Relaxed structures from a DFT study of cyclo[C(O)CH2CHCHCHCH2CH2CH] adsorbed on Cu(111)

They can include metastable forms and reference structures, such as a clean host or a free molecule. Learned potentials proposed many of the starting structures, and made any amorphous part.

A slab (C8Cu64H10O), relaxed in rev-vdW-DF2 with the first 32 atoms held:
83
Lattice="10.2041 0 0 -5.102 8.837 0 0 0 22.5" pbc="T T F"
Cu 1.276 0.736 6
Cu 3.826 0.736 6
Cu 6.378 0.736 6
Cu 8.929 0.736 6
Cu 0 2.946 6
Cu 2.551 2.946 6
Cu 5.102 2.946 6
Cu 7.653 2.946 6
Cu -1.276 5.155 6
Cu 1.275 5.155 6
Cu 3.826 5.155 6
Cu 6.378 5.155 6
Cu -2.551 7.364 6
Cu 0 7.364 6
Cu 2.551 7.364 6
Cu 5.102 7.364 6
Cu 0 0 8.083
Cu 2.551 0 8.083
Cu 5.102 0 8.083
Cu 7.653 0 8.083
Cu -1.276 2.209 8.083
Cu 1.275 2.209 8.083
Cu 3.826 2.209 8.083
Cu 6.378 2.209 8.083
Cu -2.551 4.418 8.083
Cu 0 4.418 8.083
Cu 2.551 4.418 8.083
Cu 5.102 4.418 8.083
Cu -3.827 6.628 8.083
Cu -1.276 6.628 8.083
Cu 1.276 6.628 8.083
Cu 3.826 6.628 8.083
Cu 5.086 1.495 10.126
Cu -2.594 5.905 10.125
Cu -0.034 5.893 10.128
Cu 2.522 5.902 10.123
Cu 5.069 5.909 10.13
Cu -1.307 8.107 10.127
Cu 1.255 8.121 10.13
Cu -0.039 1.504 10.237
Cu 2.515 1.488 10.154
Cu 7.649 1.511 10.209
Cu -1.317 3.682 10.196
Cu 1.239 3.675 10.169
Cu 3.773 3.69 10.158
Cu 6.37 3.69 10.156
Cu -3.864 8.14 10.159
Cu 3.795 8.148 10.159
Cu 1.277 0.696 12.243
Cu 3.847 0.711 12.152
Cu 6.321 0.722 12.154
Cu 2.572 2.96 12.25
Cu 5.053 2.965 12.156
Cu -1.353 5.235 12.164
Cu 1.25 5.194 12.152
Cu 3.793 5.179 12.189
Cu 6.319 5.202 12.198
Cu 2.503 7.345 12.162
Cu -2.58 7.376 12.194
Cu -0.031 7.369 12.191
Cu 5.069 7.361 12.193
Cu 8.905 0.704 12.337
Cu -0.111 3.055 12.28
Cu 7.552 3.034 12.393
O 1.787 1.908 13.874
H 6.739 0.835 14.19
H 1.191 4.345 14.158
C 7.636 1.469 14.343
C 0.664 2.349 14.437
C 0.322 3.696 14.384
H -1.052 5.308 14.443
C 8.837 0.737 14.486
C 7.353 2.861 14.501
H 6.272 3.034 14.577
H 3.586 8.499 14.637
C -0.782 4.443 15.087
C -0.124 1.28 15.172
H 0.579 0.445 15.308
C -2.083 3.737 15.485
H 7.432 4.537 15.801
H -0.363 4.905 16.003
H -0.383 1.653 16.178
H 8.302 3.135 16.393

A slab (C8Cu64H10O), relaxed in rev-vdW-DF2 with the first 32 atoms held:
83
Lattice="10.2041 0 0 -5.102 8.837 0 0 0 22.5" pbc="T T F"
Cu 1.276 0.736 6
Cu 3.826 0.736 6
Cu 6.378 0.736 6
Cu 8.929 0.736 6
Cu 0 2.946 6
Cu 2.551 2.946 6
Cu 5.102 2.946 6
Cu 7.653 2.946 6
Cu -1.276 5.155 6
Cu 1.275 5.155 6
Cu 3.826 5.155 6
Cu 6.378 5.155 6
Cu -2.551 7.364 6
Cu 0 7.364 6
Cu 2.551 7.364 6
Cu 5.102 7.364 6
Cu 0 0 8.083
Cu 2.551 0 8.083
Cu 5.102 0 8.083
Cu 7.653 0 8.083
Cu -1.276 2.209 8.083
Cu 1.275 2.209 8.083
Cu 3.826 2.209 8.083
Cu 6.378 2.209 8.083
Cu -2.551 4.418 8.083
Cu 0 4.418 8.083
Cu 2.551 4.418 8.083
Cu 5.102 4.418 8.083
Cu -3.827 6.628 8.083
Cu -1.276 6.628 8.083
Cu 1.276 6.628 8.083
Cu 3.826 6.628 8.083
Cu -0.026 1.493 10.13
Cu -1.302 3.693 10.121
Cu -2.569 5.909 10.12
Cu 2.516 5.917 10.124
Cu 5.082 5.91 10.128
Cu -3.845 8.122 10.13
Cu 3.795 8.129 10.131
Cu 2.548 1.489 10.182
Cu 5.062 1.477 10.24
Cu 7.597 1.48 10.161
Cu 1.264 3.685 10.152
Cu 3.8 3.693 10.152
Cu 6.334 3.687 10.152
Cu -0.03 5.937 10.15
Cu -1.282 8.127 10.204
Cu 1.226 8.137 10.197
Cu 1.245 5.168 12.148
Cu 3.805 5.251 12.147
Cu 1.21 0.746 12.171
Cu 8.916 0.774 12.179
Cu -0.044 2.97 12.193
Cu 2.484 3.009 12.239
Cu 5.11 3.05 12.219
Cu 7.64 2.991 12.187
Cu -1.318 5.152 12.162
Cu 6.355 5.202 12.181
Cu -2.62 7.343 12.167
Cu 2.56 7.387 12.161
Cu 5.074 7.402 12.201
Cu 3.732 0.646 12.337
Cu 6.381 0.799 12.342
Cu -0.014 7.32 12.348
O 3.812 2.921 13.838
H 2 1.152 14.302
H 2.019 7.508 14.318
C 6.297 0.608 14.443
H -2.109 6.674 14.411
C 1.04 8.012 14.439
C 3.014 0.792 14.536
C 4.004 1.764 14.454
H 7.342 0.878 14.648
H 0.367 6.053 14.592
C -0.007 7.085 14.552
C 5.349 1.586 15.117
H 5.828 2.576 15.128
C -1.408 7.164 15.121
C -2.005 8.503 15.541
H -3.03 8.294 15.889
H -1.422 6.503 16.01
H 5.191 1.283 16.172
H 3.648 0.027 16.428

A slab (C8Cu64H10O), relaxed in rev-vdW-DF2 with the first 32 atoms held:
83
Lattice="10.2041 0 0 -5.102 8.837 0 0 0 22.5" pbc="T T F"
Cu 1.276 0.736 6
Cu 3.826 0.736 6
Cu 6.378 0.736 6
Cu 8.929 0.736 6
Cu 0 2.946 6
Cu 2.551 2.946 6
Cu 5.102 2.946 6
Cu 7.653 2.946 6
Cu -1.276 5.155 6
Cu 1.275 5.155 6
Cu 3.826 5.155 6
Cu 6.378 5.155 6
Cu -2.551 7.364 6
Cu 0 7.364 6
Cu 2.551 7.364 6
Cu 5.102 7.364 6
Cu 0 0 8.083
Cu 2.551 0 8.083
Cu 5.102 0 8.083
Cu 7.653 0 8.083
Cu -1.276 2.209 8.083
Cu 1.275 2.209 8.083
Cu 3.826 2.209 8.083
Cu 6.378 2.209 8.083
Cu -2.551 4.418 8.083
Cu 0 4.418 8.083
Cu 2.551 4.418 8.083
Cu 5.102 4.418 8.083
Cu -3.827 6.628 8.083
Cu -1.276 6.628 8.083
Cu 1.276 6.628 8.083
Cu 3.826 6.628 8.083
Cu 5.074 1.489 10.131
Cu -1.306 3.704 10.119
Cu 6.348 3.709 10.126
Cu 2.527 5.896 10.134
Cu 5.079 5.91 10.132
Cu 3.807 8.114 10.129
Cu -0.021 1.482 10.151
Cu 2.488 1.486 10.182
Cu 7.613 1.49 10.155
Cu 1.271 3.676 10.163
Cu 3.779 3.683 10.161
Cu -2.584 5.938 10.171
Cu -0.02 5.918 10.157
Cu -3.834 8.136 10.21
Cu -1.302 8.1 10.165
Cu 1.246 8.125 10.159
Cu 3.773 0.778 12.107
Cu -0.069 3.012 12.14
Cu 8.847 0.743 12.172
Cu 6.354 0.804 12.241
Cu 5.101 3.001 12.169
Cu 7.616 2.988 12.196
Cu 1.276 5.147 12.187
Cu -1.313 5.164 12.18
Cu 3.802 5.165 12.198
Cu 6.341 5.175 12.199
Cu 0.024 7.308 12.22
Cu 5.049 7.346 12.179
Cu 2.551 7.353 12.168
Cu -2.601 7.389 12.342
Cu 1.139 0.762 12.351
Cu 2.581 2.925 12.354
O -0.031 8.664 13.813
H 0.494 2.721 14.275
H 9.461 0.9 14.425
C 1.118 1.816 14.406
C 2.509 2.154 14.448
H -1.572 6.735 14.377
H 5.214 7.347 14.426
C -1.196 8.791 14.421
C 0.329 0.649 14.458
C -2.07 7.704 14.534
H 2.658 3.219 14.684
H 4.555 1.876 15.01
C 3.618 1.302 15.054
C -4.579 8.132 15.098
C -3.189 7.702 15.55
H -3.285 6.677 15.944
H 4.956 8.107 15.982
H 3.387 1.135 16.127
H -2.897 8.331 16.411
